Relaxed point defects in HgS2Li2 (C2/m)

Each is one defect in a periodic cell, named by the atoms that it adds and removes. Nearby atoms may have rearranged, and its site needn't be the most stable one. Unless it was free, the lattice is the bulk crystal's, which may come from another functional.

Li in place of one S atom (Hg12Li25S23, charge +1), loosely relaxed in r2SCAN+rVV10:
60
Lattice="5.0134 6.5015 -6.9538 -5.0134 6.5015 6.9538 8.5828 6.5015 6.1043" pbc="T T T"
Hg 5.169 6.499 -5.699
Li 6.171 6.499 -2.586
Li 2.711 4.303 -2.502
Li 2.71 8.698 -2.507
S 8.663 10.917 -2.394
S 5.222 8.684 -2.153
S 1.851 10.97 -1.974
S 1.767 6.501 -1.925
Hg 10.31 10.924 -0.703
Hg 6.805 8.674 -0.382
Hg 3.388 6.5 -0.23
Hg 3.442 10.907 -0.229
S 11.736 10.829 1.178
S 8.377 8.628 1.363
S 8.359 13.001 1.362
S 5.032 6.503 1.451
S 4.999 10.784 1.519
S 1.624 4.337 1.689
S 1.623 8.667 1.689
Li 10.743 13.003 1.76
Li 7.477 10.809 1.924
Li 7.479 15.193 1.925
Li 4.061 4.385 2.118
Li 7.404 6.497 2.073
Li 4.059 8.62 2.114
Li 0.735 6.502 2.318
Li 4.773 13.002 2.329
Li 0.514 2.399 2.403
Li 0.515 10.604 2.407
Li 7.855 8.664 3.827
Li 7.927 13 3.795
Li 4.766 6.502 3.913
Li 4.472 10.771 3.992
Li 4.472 15.235 3.994
Li 1.247 4.345 4.203
Li -1.981 6.504 4.212
Li 1.245 8.657 4.203
S 6.951 10.844 4.372
S 6.951 15.156 4.373
S 3.58 13.003 4.459
S 7.088 6.497 4.564
S 3.647 8.588 4.556
S 0.307 6.501 4.742
S 0.211 10.82 4.803
S -3.163 8.535 4.99
Hg 8.565 10.882 6.093
Hg 8.568 15.122 6.093
Hg 5.294 8.581 6.247
Hg 5.107 13.005 6.27
Hg 1.921 6.498 6.455
Hg 1.793 10.825 6.573
Hg -1.575 8.597 6.732
S 6.815 13.005 7.919
S 6.722 8.677 8.124
S 3.368 10.872 8.317
S -0.014 8.722 8.477
Li 5.784 10.875 8.586
Li 5.779 15.131 8.589
Li 2.847 10.834 10.781
Li 4.37 13 11.776

Li in place of one S atom (Hg12Li25S23, charge +3), relaxed in r2SCAN+rVV10:
60
Lattice="5.0134 6.5015 -6.9538 -5.0134 6.5015 6.9538 8.5828 6.5015 6.1043" pbc="T T T"
Li 5.521 8.918 -4.48
Li 2.743 4.339 -2.37
Li 2.741 8.655 -2.356
S 8.655 10.909 -2.367
Li 6.214 6.499 -2.22
S 5.209 8.685 -2.119
S 1.928 10.966 -2.019
S 1.728 6.495 -1.737
Hg 10.055 10.625 -0.5
Hg 6.797 8.799 -0.37
Hg 12.199 13.04 -0.353
Hg 3.534 10.9 -0.284
Hg 3.448 6.497 -0.131
Hg 0.042 4.368 -0.007
Hg 0.045 8.625 -0.008
S 11.76 10.992 1.19
S 8.491 8.774 1.276
S 8.332 13.004 1.426
S 5.158 6.495 1.473
S 5.03 10.772 1.513
S 1.662 4.29 1.709
S 1.669 8.714 1.702
Li 7.428 10.863 1.993
Li 10.588 12.996 2.03
Li 7.42 15.136 1.997
Li 4.102 4.381 2.119
Li 4.112 8.617 2.115
Li 0.808 6.503 2.305
Li 4.772 13.001 2.301
Li 0.509 10.586 2.466
Li 7.973 8.745 3.737
Li 4.763 6.497 3.947
Li 7.859 12.997 3.879
Li 4.451 10.769 3.964
Li 4.449 15.231 3.961
Li 1.26 4.351 4.204
Li -1.886 6.506 4.166
S 7.217 6.485 4.224
Li 1.27 8.656 4.202
S 6.944 10.799 4.438
S 6.943 15.195 4.437
S 3.585 13 4.452
S 3.647 8.584 4.584
S 0.351 6.505 4.744
S 0.195 10.817 4.83
S -3.095 8.536 4.94
Hg 5.221 13.008 6.166
Hg 1.945 6.498 6.473
Hg 5.004 8.901 6.481
Hg 1.767 10.709 6.594
Hg -1.484 8.597 6.67
S 6.884 13.01 7.866
S 6.736 8.522 8.162
S 3.471 10.725 8.232
S 0.014 8.732 8.466
Li 5.903 10.937 8.596
Li 2.605 13.005 8.609
Li 5.906 15.089 8.596
Li 2.978 10.738 10.699
Li 4.481 12.999 11.645

Li in place of one S atom (Hg12Li25S23, charge -1), loosely relaxed in r2SCAN+rVV10:
60
Lattice="5.0134 6.5015 -6.9538 -5.0134 6.5015 6.9538 8.5828 6.5015 6.1043" pbc="T T T"
Hg 5.078 6.456 -5.735
Li 2.773 4.223 -2.402
Li 2.742 8.777 -2.445
S 8.666 10.838 -2.438
S 5.219 8.619 -2.236
S 1.793 6.516 -1.951
S 1.831 10.966 -1.942
Hg 10.238 10.833 -0.68
Hg 6.75 8.725 -0.442
Hg 3.41 6.511 -0.244
Hg 0.083 4.26 -0.071
Hg 0.051 8.709 0.027
Hg 3.31 11.36 -0.006
S 11.657 10.745 1.204
S 8.344 8.629 1.284
S 8.389 13.013 1.344
S 4.99 6.5 1.477
S 5.11 10.678 1.499
S 1.638 4.302 1.71
S 1.635 8.708 1.777
Li 10.803 13.005 1.755
Li 7.512 10.818 1.933
Li 4.064 4.312 2.022
Li 7.364 6.514 2.001
Li 7.557 15.238 1.959
Li 4.049 8.636 2.091
Li 4.743 13.031 2.093
Li 0.705 6.49 2.277
Li 0.493 2.344 2.351
Li 0.44 10.626 2.424
Li 7.929 8.662 3.752
Li 7.956 13.017 3.801
Li 4.686 15.254 3.825
Li 4.709 6.485 3.931
Li 4.552 10.798 3.905
Li 1.234 4.302 4.185
Li 1.178 8.681 4.242
Li -1.989 6.619 4.321
S 3.697 13.052 4.345
S 7.006 10.85 4.364
Li 1.297 12.984 4.405
S 7.077 15.202 4.381
S 7.057 6.51 4.501
S 3.631 8.635 4.553
S 0.339 6.464 4.702
S 0.216 10.891 4.777
S -3.242 8.627 5.019
Hg 5.124 13.017 6.246
Hg 5.238 8.675 6.278
Hg 1.852 6.55 6.503
Hg 1.66 10.686 6.659
Hg -1.996 7.624 7.274
S 6.783 13.058 7.953
S 6.677 8.766 8.146
S 3.412 10.943 8.254
S 0.205 8.842 8.377
Li 5.787 10.954 8.667
Li 5.674 15.114 8.705
Li 2.927 10.884 10.715
Li 4.343 13.057 11.69

Li in place of one S atom (Hg12Li25S23, charge -3), relaxed in r2SCAN+rVV10:
60
Lattice="5.0134 6.5015 -6.9538 -5.0134 6.5015 6.9538 8.5828 6.5015 6.1043" pbc="T T T"
Hg 4.865 6.513 -5.601
S 8.742 10.762 -2.538
Li 2.802 4.099 -2.395
Li 2.789 8.873 -2.43
S 5.255 8.616 -2.289
S 1.88 6.497 -2.046
S 1.774 10.956 -1.89
Hg 10.252 10.742 -0.725
Hg 6.633 8.825 -0.361
Hg 3.463 6.503 -0.321
Hg 6.728 13.034 -0.279
Hg 0.184 4.332 -0.083
Hg 0.178 8.679 -0.101
Hg 2.514 11.498 0.918
S 8.355 8.538 1.254
S 5.321 10.755 1.33
S 8.523 12.99 1.285
S 5 6.499 1.439
S 1.667 4.571 1.737
S 1.661 8.505 1.727
Li 10.927 12.987 1.675
Li 4.133 4.233 1.921
Li 4.122 8.748 1.947
Li 7.635 10.773 1.906
Li 7.63 15.215 1.894
Li 7.33 6.503 2.007
Li 4.646 12.983 1.968
Li 0.371 2.594 2.333
Li 0.379 10.479 2.295
Li 0.51 6.532 2.369
Li 8.042 8.607 3.746
Li 4.777 10.81 3.733
Li 8.037 12.995 3.689
Li 4.763 15.165 3.703
Li 4.676 6.485 3.879
Li 1.401 13.052 4.006
Li 1.298 4.363 4.247
Li 1.268 8.67 4.237
S 7.16 10.819 4.309
S 3.822 12.989 4.315
S 7.145 15.161 4.3
S 3.712 8.712 4.417
S 7.002 6.507 4.452
Li -1.969 6.477 4.612
S 0.258 10.939 4.636
S 0.352 6.509 4.754
S -3.202 8.503 5.15
Hg 5.286 8.698 6.177
Hg 5.179 13.015 6.258
Hg 1.675 10.737 6.527
Hg -2.517 8.05 8.039
S 6.584 8.932 8.131
S 6.722 13.005 8.056
S 3.322 10.952 8.21
S 6.573 17.048 8.161
S 0.308 8.712 8.25
Li 5.623 11.013 8.797
Li 5.627 14.972 8.865
Li 2.975 10.884 10.686
Li 4.287 12.975 11.823

Li in place of one S atom (Hg12Li25S23, charge +2, atomic moments summing to 0.5 μB), relaxed in r2SCAN+rVV10:
60
Lattice="5.0134 6.5015 -6.9538 -5.0134 6.5015 6.9538 8.5828 6.5015 6.1043" pbc="T T T"
Hg 4.465 6.503 -6.128
Li 5.532 8.813 -4.559
Li 2.732 4.327 -2.426
Li 2.731 8.675 -2.426
S 8.636 10.906 -2.373
Li 6.213 6.499 -2.346
S 5.216 8.668 -2.144
S 1.904 10.969 -2.007
S 1.745 6.501 -1.815
Hg 10.159 10.795 -0.597
Hg 6.804 8.732 -0.379
Hg 3.49 10.902 -0.258
Hg 3.431 6.5 -0.163
Hg 0.009 8.639 -0.014
S 11.704 10.91 1.201
S 8.44 8.692 1.321
S 8.3 13.003 1.403
S 5.092 6.499 1.496
S 5.014 10.768 1.518
S 1.632 4.274 1.697
S 1.635 8.732 1.694
Li 10.614 13.002 1.893
Li 7.449 10.822 1.957
Li 7.446 15.181 1.959
Li 4.069 4.383 2.125
Li 4.073 8.617 2.122
Li 0.801 6.503 2.287
Li 4.85 13.001 2.327
Li 0.519 10.69 2.397
Li 7.921 8.699 3.785
Li 7.888 13.001 3.851
Li 4.757 6.5 3.975
Li 4.46 10.769 3.978
Li 4.457 15.233 3.977
Li 1.217 4.327 4.175
Li -1.916 6.507 4.178
Li 1.222 8.676 4.175
S 6.943 10.818 4.397
S 3.596 13.001 4.444
S 6.943 15.185 4.398
S 7.154 6.496 4.454
S 3.625 8.593 4.578
S 0.339 6.503 4.711
S 0.204 10.833 4.812
S -3.114 8.541 4.954
Hg 8.59 10.862 6.091
Hg 5.164 13.006 6.223
Hg 5.138 8.709 6.362
Hg 1.912 6.499 6.457
Hg 1.791 10.769 6.579
Hg -1.526 8.601 6.699
S 6.865 13.008 7.883
S 6.689 8.595 8.154
S 3.431 10.806 8.275
S -0.001 8.735 8.474
Li 5.862 10.907 8.587
Li 5.854 15.104 8.589
Li 2.507 13 8.864
Li 2.919 10.799 10.739
Li 4.461 13.002 11.681

Li in place of one S atom (Hg12Li25S23, charge -2, atomic moments summing to 0.6 μB), loosely relaxed in r2SCAN+rVV10:
60
Lattice="5.0134 6.5015 -6.9538 -5.0134 6.5015 6.9538 8.5828 6.5015 6.1043" pbc="T T T"
Hg 4.986 6.506 -5.602
S 8.699 10.808 -2.48
Li 2.773 4.166 -2.426
Li 2.774 8.833 -2.437
S 5.24 8.613 -2.251
S 1.838 6.504 -1.998
S 1.771 10.948 -1.953
Hg 10.263 10.817 -0.727
Hg 6.783 13.02 -0.356
Hg 3.45 6.501 -0.308
Hg 6.654 8.824 -0.345
Hg 0.129 8.696 -0.051
Hg 0.132 4.313 -0.047
Hg 2.777 11.589 0.521
S 11.637 10.664 1.188
S 8.363 8.564 1.276
S 8.442 13.002 1.328
S 5.25 10.707 1.393
S 4.998 6.501 1.455
S 1.664 4.413 1.744
S 1.659 8.621 1.74
Li 10.865 13.004 1.713
Li 7.597 10.783 1.942
Li 7.587 15.219 1.947
Li 4.111 4.288 1.997
Li 7.347 6.501 2.016
Li 4.103 8.702 2.013
Li 4.713 12.991 2.041
Li 0.456 2.461 2.348
Li 0.634 6.513 2.332
Li 0.444 10.562 2.344
Li 7.984 8.623 3.744
Li 4.708 10.787 3.797
Li 7.992 13.001 3.755
Li 4.696 15.202 3.781
Li 4.676 6.493 3.904
Li 1.249 4.34 4.243
Li 1.239 8.673 4.237
S 7.108 10.82 4.35
Li 1.35 13.013 4.279
S 3.761 12.994 4.319
Li -1.994 6.493 4.42
S 7.095 15.175 4.354
S 7.011 6.509 4.494
S 3.681 8.682 4.478
S 0.327 6.505 4.741
S 0.23 10.906 4.7
S -3.22 8.541 5.032
Hg 5.286 8.652 6.202
Hg 5.162 13.01 6.244
Hg 1.669 10.7 6.582
Hg -2.27 7.921 7.531
S 6.773 13.003 7.989
S 6.638 8.838 8.129
S 3.338 10.929 8.239
S 0.228 8.772 8.331
Li 5.677 10.962 8.706
Li 5.683 15.035 8.73
Li 2.941 10.88 10.705
Li 4.311 12.995 11.786

Li in place of one Hg atom (Hg11Li25S24, charge -1), relaxed in r2SCAN+rVV10:
60
Lattice="5.0134 6.5015 -6.9538 -5.0134 6.5015 6.9538 8.5828 6.5015 6.1043" pbc="T T T"
Li 5.741 8.619 -4.676
Li 2.848 4.359 -2.56
Li 2.846 8.644 -2.558
S 8.587 10.842 -2.405
S 5.268 8.602 -2.211
S 1.821 2.249 -1.98
S 1.766 6.5 -1.98
S 1.815 10.752 -1.981
Hg 10.312 10.967 -0.791
Hg 6.819 8.64 -0.425
Hg 6.751 12.999 -0.407
Hg 3.406 6.5 -0.29
Li 13.016 13 -0.26
Hg 3.259 10.965 -0.111
Hg 0.027 4.329 -0.016
Hg 0.026 8.666 -0.015
S 11.843 10.949 1.032
S 8.329 12.999 1.337
S 8.371 8.622 1.353
S 4.96 6.499 1.47
S 4.967 10.848 1.536
S 1.62 12.998 1.568
S 1.585 4.347 1.748
S 1.583 8.648 1.748
Li 10.713 13.003 1.722
Li 7.43 10.793 1.928
Li 7.432 15.208 1.927
Li 4.029 4.325 2.104
Li 7.329 6.501 2.072
Li 4.028 8.672 2.105
Li 3.95 12.999 2.183
Li 0.73 10.876 2.282
Li 0.635 6.496 2.371
Li 7.865 13 3.762
Li 4.598 6.499 3.902
Li 7.985 8.573 3.876
Li 4.542 10.827 3.982
Li 1.286 12.999 4.021
Li 4.539 15.172 3.984
Li 1.105 4.319 4.206
Li 1.107 8.672 4.206
Li -2.368 6.5 4.432
S 6.986 10.797 4.377
S 6.984 15.201 4.378
S 6.943 6.502 4.521
S 3.575 8.657 4.551
S 3.646 12.998 4.628
S 0.256 10.89 4.742
S 0.15 6.496 4.806
Hg 5.31 8.524 6.154
Hg 5.177 13.002 6.401
Hg 1.812 10.86 6.525
Hg -1.74 8.542 6.836
S 6.832 8.555 7.989
S 6.781 13.002 8.127
S 3.356 10.881 8.31
S -0.045 8.648 8.493
Li 5.824 10.766 8.621
Li 5.828 15.238 8.621
Li 2.964 10.926 10.831

Hg in place of one S atom (Hg13Li24S23, charge +2), loosely relaxed in r2SCAN+rVV10:
60
Lattice="5.0134 6.5015 -6.9538 -5.0134 6.5015 6.9538 8.5828 6.5015 6.1043" pbc="T T T"
Li 2.798 4.397 -2.518
Li 2.795 8.602 -2.525
Li 6.173 6.499 -2.351
S 8.573 10.932 -2.401
S 5.236 8.687 -2.181
S 1.822 10.752 -2.06
S 1.818 2.25 -2.049
S 1.757 6.5 -1.882
Hg 10.204 10.842 -0.715
Hg 6.821 8.752 -0.419
Hg 3.426 10.835 -0.351
Hg 13.171 13 -0.329
Hg 3.386 6.502 -0.166
S 11.791 11.018 1.054
S 8.422 8.725 1.297
S 8.151 12.997 1.404
S 5.084 6.505 1.461
S 4.857 10.853 1.523
S 1.574 4.378 1.687
S 1.573 8.627 1.687
Hg 2.189 12.983 1.663
Li 10.531 13.001 1.773
Li 7.364 10.782 1.955
Li 7.378 15.217 1.951
Li 4.024 4.388 2.089
Li 4.024 8.621 2.091
Li 0.559 6.502 2.307
Li 0.529 2.4 2.392
Li 0.517 10.593 2.399
Li 5.363 13.011 2.492
Li 7.974 8.66 3.808
Li 4.7 6.503 3.923
Li 7.94 12.997 3.882
Li 4.354 15.253 3.95
Li 4.345 10.76 3.959
Li 1.138 4.398 4.177
Li 1.14 8.605 4.184
Li -2.427 6.502 4.319
S 7.119 6.493 4.409
S 6.875 10.823 4.386
S 3.572 13.009 4.413
S 6.88 15.175 4.38
S 3.559 8.572 4.553
S 0.098 6.502 4.763
S 0.224 10.82 4.777
Hg 8.577 10.879 6.034
Hg 8.576 15.121 6.033
Hg 5.186 8.663 6.243
Hg 5.115 13.005 6.24
Hg 1.77 6.497 6.432
Hg 1.8 10.746 6.547
Hg -1.592 8.658 6.613
S 6.782 8.483 8.004
S 6.713 13.007 7.985
S 3.416 10.776 8.249
S -0.141 8.668 8.469
Li 5.875 10.817 8.584
Li 5.862 15.19 8.589
Li 2.552 13 8.854
Li 2.968 10.833 10.756

Hg in place of one S atom (Hg13Li24S23, charge -2), loosely relaxed in r2SCAN+rVV10:
60
Lattice="5.0134 6.5015 -6.9538 -5.0134 6.5015 6.9538 8.5828 6.5015 6.1043" pbc="T T T"
Li 5.427 8.961 -4.433
Li 2.766 8.589 -2.599
Li 2.763 4.261 -2.465
Li 6.342 6.694 -2.384
S 8.587 10.819 -2.444
S 5.124 8.757 -2.075
S 1.784 10.611 -2.097
S 1.734 6.449 -2.026
Hg 10.146 10.746 -0.671
Hg 3.318 6.519 -0.292
Hg 0.144 8.896 -0.192
Hg 6.59 8.88 -0.22
Hg 3.217 11.69 -0.091
Hg 0.095 4.244 -0.014
Hg -0.041 12.363 0.12
S 11.575 10.678 1.202
S 8.416 8.586 1.269
S 8.358 12.989 1.323
S 4.896 6.525 1.432
S 5.167 10.653 1.515
S 1.573 8.758 1.684
Li 10.794 12.93 1.657
S 1.597 4.395 1.796
Li 7.301 6.511 1.858
Li 7.558 15.229 1.898
Li 4.006 4.325 1.994
Li 7.541 10.77 1.969
Hg 1.872 13.437 2.01
Li 3.955 8.699 2.066
Li 4.852 12.981 2.077
Li 0.614 6.587 2.228
Li 0.379 10.795 2.24
Li 8.033 8.539 3.741
Li 4.493 6.48 3.844
Li 7.899 13.011 3.818
Li 4.565 15.209 3.837
Li 4.66 10.76 3.911
Li 1.159 8.793 4.09
Li 1.126 4.396 4.25
S 6.832 6.555 4.242
S 6.997 15.224 4.301
Li -2.496 6.376 4.405
S 7.077 10.751 4.369
S 3.587 8.668 4.543
S 3.789 12.988 4.454
S 0.315 6.619 4.656
S 0.214 10.992 4.669
S -3.209 8.672 5.065
Hg 5.436 8.454 6.037
Hg 5.248 12.98 6.323
Hg 1.901 6.551 6.405
Hg 1.776 10.794 6.443
Hg -1.525 8.009 6.734
S 6.778 8.559 8
S 6.776 12.934 8.129
S 3.372 10.913 8.164
S 0.152 8.837 8.368
Li 5.777 10.709 8.59
Li 5.774 15.041 8.768
Li 2.945 10.94 10.613

Hg in place of one S atom (Hg13Li24S23, charge -4), loosely relaxed in r2SCAN+rVV10:
60
Lattice="5.0134 6.5015 -6.9538 -5.0134 6.5015 6.9538 8.5828 6.5015 6.1043" pbc="T T T"
Hg 4.913 6.523 -6.813
Li 5.51 8.811 -4.545
Li 2.723 4.269 -2.595
Li 2.705 8.741 -2.588
S 8.6 10.738 -2.492
S 1.741 2.236 -2.17
Li 6.269 6.501 -2.195
S 1.744 10.786 -2.167
S 1.803 6.501 -2.12
S 5.097 8.699 -2.118
Hg 10.279 10.894 -0.829
Hg 3.345 6.498 -0.356
Hg 6.626 8.893 -0.313
Hg 6.656 13.004 -0.226
Hg 0.125 4.248 0.001
Hg 0.114 8.731 0.018
Hg 2.694 11.377 0.234
S 8.386 8.554 1.228
S 8.503 12.998 1.283
S 4.859 6.499 1.415
S 5.384 10.789 1.488
Li 10.956 13.005 1.594
S 1.609 4.408 1.825
Li 7.258 6.499 1.838
S 1.609 8.568 1.833
Li 4.478 13.008 1.933
Li 4.065 4.187 1.977
Li 4.066 8.811 1.975
Li 7.722 10.762 1.977
Li 7.732 15.24 1.977
Hg 1.765 13.015 2.303
Li 0.604 6.488 2.444
Li 0.525 10.691 2.402
Li 7.988 8.51 3.701
Li 7.963 13 3.717
Li 4.332 6.5 3.803
Li 4.733 10.867 3.845
Li 4.738 15.141 3.85
S 6.675 6.499 4.184
Li 1.115 4.354 4.288
Li 1.116 8.641 4.284
S 7.142 10.775 4.351
S 7.146 15.225 4.353
Li -2.295 6.506 4.492
S 3.588 8.764 4.457
S 3.744 13.003 4.507
S 0.198 6.5 4.837
S 0.098 10.803 4.828
Hg 5.269 8.61 6.12
Hg 5.248 12.998 6.335
Hg 1.619 10.611 6.638
Hg -2.278 8.083 7.152
S 6.7 8.767 8.001
S 6.719 17.25 7.992
S 6.845 13.01 8.108
S 3.375 10.95 8.185
S 0.381 8.723 8.448
Li 5.769 10.9 8.612
Li 5.768 15.118 8.61
Li 2.977 10.99 10.659

Hg in place of one S atom (Hg13Li24S23, charge +1, atomic moments summing to 0.6 μB), loosely relaxed in r2SCAN+rVV10:
60
Lattice="5.0134 6.5015 -6.9538 -5.0134 6.5015 6.9538 8.5828 6.5015 6.1043" pbc="T T T"
Hg 4.859 6.506 -6.655
Li 5.467 8.775 -4.627
Li 2.738 4.359 -2.549
Li 2.736 8.645 -2.548
S 8.534 10.878 -2.389
S 5.215 8.626 -2.188
S 1.804 10.809 -1.959
S 1.745 6.501 -1.937
Hg 10.196 10.866 -0.715
Hg 6.786 8.73 -0.403
Hg 3.445 10.827 -0.279
Hg 3.369 6.499 -0.232
S 11.704 10.902 1.094
S 8.402 8.627 1.307
S 8.21 13.001 1.371
S 4.97 6.5 1.483
S 5.009 10.74 1.492
S 1.541 4.303 1.71
S 1.541 8.702 1.711
Hg 2.325 13 1.725
Li 10.641 13.003 1.717
Li 7.496 10.765 1.937
Li 7.497 15.237 1.937
Li 7.395 6.499 1.95
Li 3.974 4.381 2.109
Li 3.975 8.618 2.109
Li 0.601 6.502 2.296
Li 0.455 10.729 2.332
Li 5.325 13.001 2.404
Li 7.932 8.61 3.809
Li 4.549 6.5 3.93
Li 4.453 10.759 3.948
Li 7.938 13 3.869
Li 4.457 15.244 3.948
Li 1.085 4.339 4.16
Li 1.085 8.665 4.163
S 6.927 10.811 4.341
S 6.93 15.19 4.342
Li -2.35 6.502 4.367
S 6.924 6.496 4.389
S 3.686 13.002 4.428
Li 1.272 13.002 4.541
S 3.519 8.622 4.562
S 0.137 6.502 4.751
S 0.204 10.879 4.77
S -3.213 8.696 4.993
Hg 8.549 10.838 6.057
Hg 8.551 15.164 6.058
Hg 5.178 8.638 6.242
Hg 5.12 13.002 6.339
Hg 1.796 6.498 6.421
Hg 1.769 10.771 6.558
Hg -1.573 8.672 6.673
S 6.687 8.606 8.047
S 6.749 13.003 8.046
S 3.391 10.874 8.265
S -0.006 8.762 8.441
Li 5.83 10.83 8.635
Li 5.827 15.176 8.631
Li 2.923 10.889 10.763

Hg in place of one S atom (Hg13Li24S23, charge -1, atomic moments summing to 0.5 μB), relaxed in r2SCAN+rVV10:
60
Lattice="5.0134 6.5015 -6.9538 -5.0134 6.5015 6.9538 8.5828 6.5015 6.1043" pbc="T T T"
Li 5.523 8.758 -4.58
Li 2.769 8.633 -2.598
Li 2.67 4.262 -2.48
S 8.557 10.839 -2.429
S 5.191 8.661 -2.162
S 1.802 10.712 -2.097
S 1.736 6.482 -2.022
Hg 10.133 10.802 -0.675
Hg 6.721 8.73 -0.36
Hg 3.322 6.526 -0.295
Hg 3.312 11.314 -0.155
Hg 0.025 4.305 -0.01
Hg -0.114 12.451 0.17
S 11.542 10.673 1.211
S 8.386 8.594 1.308
S 8.349 13.015 1.308
S 4.88 6.54 1.448
S 5.159 10.711 1.51
S 1.6 4.31 1.743
S 1.549 8.773 1.701
Li 10.799 12.954 1.666
Hg 2.148 13.178 1.767
Li 7.268 6.52 1.909
Li 7.566 10.788 1.941
Li 7.621 15.263 1.885
Li 4.025 4.369 2.055
Li 3.967 8.708 2.078
Li 4.968 13.012 2.249
Li 0.682 6.544 2.26
Li 0.336 10.799 2.265
Li 7.951 8.554 3.799
Li 7.925 13.031 3.799
Li 4.452 6.512 3.864
Li 4.604 10.784 3.938
Li 4.55 15.241 3.901
Li 1.114 8.749 4.12
Li 1.101 4.341 4.178
S 6.775 6.555 4.281
S 7.04 10.802 4.343
S 6.995 15.245 4.288
Li -2.292 6.394 4.382
Li 1.321 13.071 4.426
S 3.761 13.024 4.479
S 3.542 8.698 4.557
S 0.24 6.56 4.704
S 0.174 10.934 4.716
S -3.211 8.564 5.078
Hg 8.613 15.305 6.006
Hg 5.344 8.477 6.104
Hg 5.22 13.002 6.347
Hg 1.842 6.517 6.439
Hg 1.802 10.838 6.449
Hg -1.515 8.525 6.726
S 6.767 8.607 8.001
S 6.833 12.967 8.074
S 3.387 10.954 8.191
S 0.148 8.827 8.399
Li 5.812 10.779 8.566
Li 5.753 15.021 8.728
Li 2.932 10.984 10.668

Hg in place of one S atom (Hg13Li24S23, charge -3, atomic moments summing to 0.6 μB), loosely relaxed in r2SCAN+rVV10:
60
Lattice="5.0134 6.5015 -6.9538 -5.0134 6.5015 6.9538 8.5828 6.5015 6.1043" pbc="T T T"
Li 5.448 8.704 -4.609
Li 2.744 4.329 -2.575
Li 2.719 8.706 -2.536
S 8.56 10.783 -2.438
S 5.136 8.615 -2.16
S 1.757 2.299 -2.063
S 1.741 6.506 -2.062
S 1.73 10.747 -2.018
Hg 10.303 10.913 -0.832
Hg 6.792 12.989 -0.412
Hg 3.322 6.494 -0.333
Hg 6.652 8.832 -0.34
Hg 0.138 4.141 -0.079
Hg 0.125 8.807 -0.051
Hg 3.117 11.514 0.02
Hg -0.041 0.213 0.143
S 11.728 10.825 1.061
S 8.381 8.558 1.25
S 8.386 12.996 1.337
S 4.844 6.493 1.44
S 5.258 10.686 1.476
Li 10.828 13.018 1.636
S 1.574 4.29 1.781
S 1.582 8.665 1.791
Li 7.242 6.495 1.873
Li 3.994 4.262 2.032
Li 4.009 8.728 2.023
Li 7.625 10.748 1.974
Li 7.617 15.242 1.985
Li 4.735 13.002 2.073
Hg 1.941 12.96 2.165
Li 0.634 6.479 2.311
Li 0.484 10.748 2.386
Li 7.972 8.507 3.711
Li 4.367 6.5 3.843
Li 7.894 12.991 3.808
Li 4.655 10.805 3.872
Li 4.655 15.198 3.883
Li 1.077 4.287 4.198
S 6.701 6.488 4.233
Li 1.083 8.681 4.215
S 7.072 10.738 4.345
S 7.075 15.246 4.358
Li -2.378 6.515 4.478
S 3.548 8.717 4.503
S 3.814 13 4.515
S 0.251 6.486 4.743
Li 1.348 12.982 4.651
S 0.127 10.857 4.81
Hg 5.232 8.637 6.164
Hg 5.263 13.008 6.388
Hg 1.623 10.656 6.643
Hg -1.884 7.928 6.948
S 6.637 8.749 8.065
S 3.36 10.935 8.224
S 6.817 13.01 8.189
S 0.241 8.816 8.448
Li 5.747 10.89 8.696
Li 5.776 15.168 8.657
Li 2.946 10.988 10.692

Hg in place of one Li atom (Hg13Li23S24, charge +1), loosely relaxed in r2SCAN+rVV10:
60
Lattice="5.0134 6.5015 -6.9538 -5.0134 6.5015 6.9538 8.5828 6.5015 6.1043" pbc="T T T"
Li 5.664 8.715 -4.684
Hg 5.98 6.492 -2.673
Li 2.667 4.329 -2.565
Li 2.677 8.668 -2.563
S 8.62 10.826 -2.367
S 5.175 8.792 -2.121
S 1.803 6.5 -1.938
S 1.788 10.842 -1.945
Hg 10.21 10.839 -0.632
Hg 6.748 8.815 -0.324
Hg 3.34 6.5 -0.154
Hg 3.364 10.849 -0.206
S 11.813 10.852 1.113
S 8.415 8.671 1.326
S 8.4 13.004 1.312
S 5.005 6.505 1.511
S 5.015 10.8 1.483
S 1.613 4.355 1.704
S 1.61 8.649 1.704
S 1.64 13.006 1.656
Li 10.829 13.003 1.696
Li 7.487 10.851 1.947
Li 7.487 15.155 1.95
Li 4.057 4.351 2.134
Li 4.054 8.656 2.135
Li 4.17 13.004 2.077
Li 0.61 6.5 2.314
Li 0.647 10.792 2.263
Li 7.919 8.668 3.771
Li 7.936 13.002 3.776
Li 4.521 6.503 3.98
Li 4.567 10.812 3.958
Li 4.563 15.197 3.955
Li 1.225 4.408 4.134
Li 1.222 8.589 4.133
Li -2.269 6.498 4.394
S 6.952 6.5 4.353
S 6.98 10.84 4.367
S 6.977 15.163 4.368
S 3.657 13.003 4.496
S 3.604 8.682 4.588
S 0.189 6.497 4.787
S 0.154 10.698 4.842
S -3.229 8.654 5.006
Hg 8.538 6.503 6.086
Hg 8.576 10.852 6.098
Hg 8.573 15.151 6.098
Hg 5.197 8.665 6.322
Hg 5.145 13.003 6.336
Hg 1.802 6.5 6.518
Hg 1.736 10.684 6.631
Hg -1.651 8.651 6.746
S 6.76 13.001 8.047
S 6.803 8.65 8.065
S 3.402 10.833 8.285
S 0.001 8.706 8.437
Li 5.86 10.828 8.657
Li 5.859 15.174 8.656
Li 2.444 13.002 8.859
Li 2.908 10.834 10.728
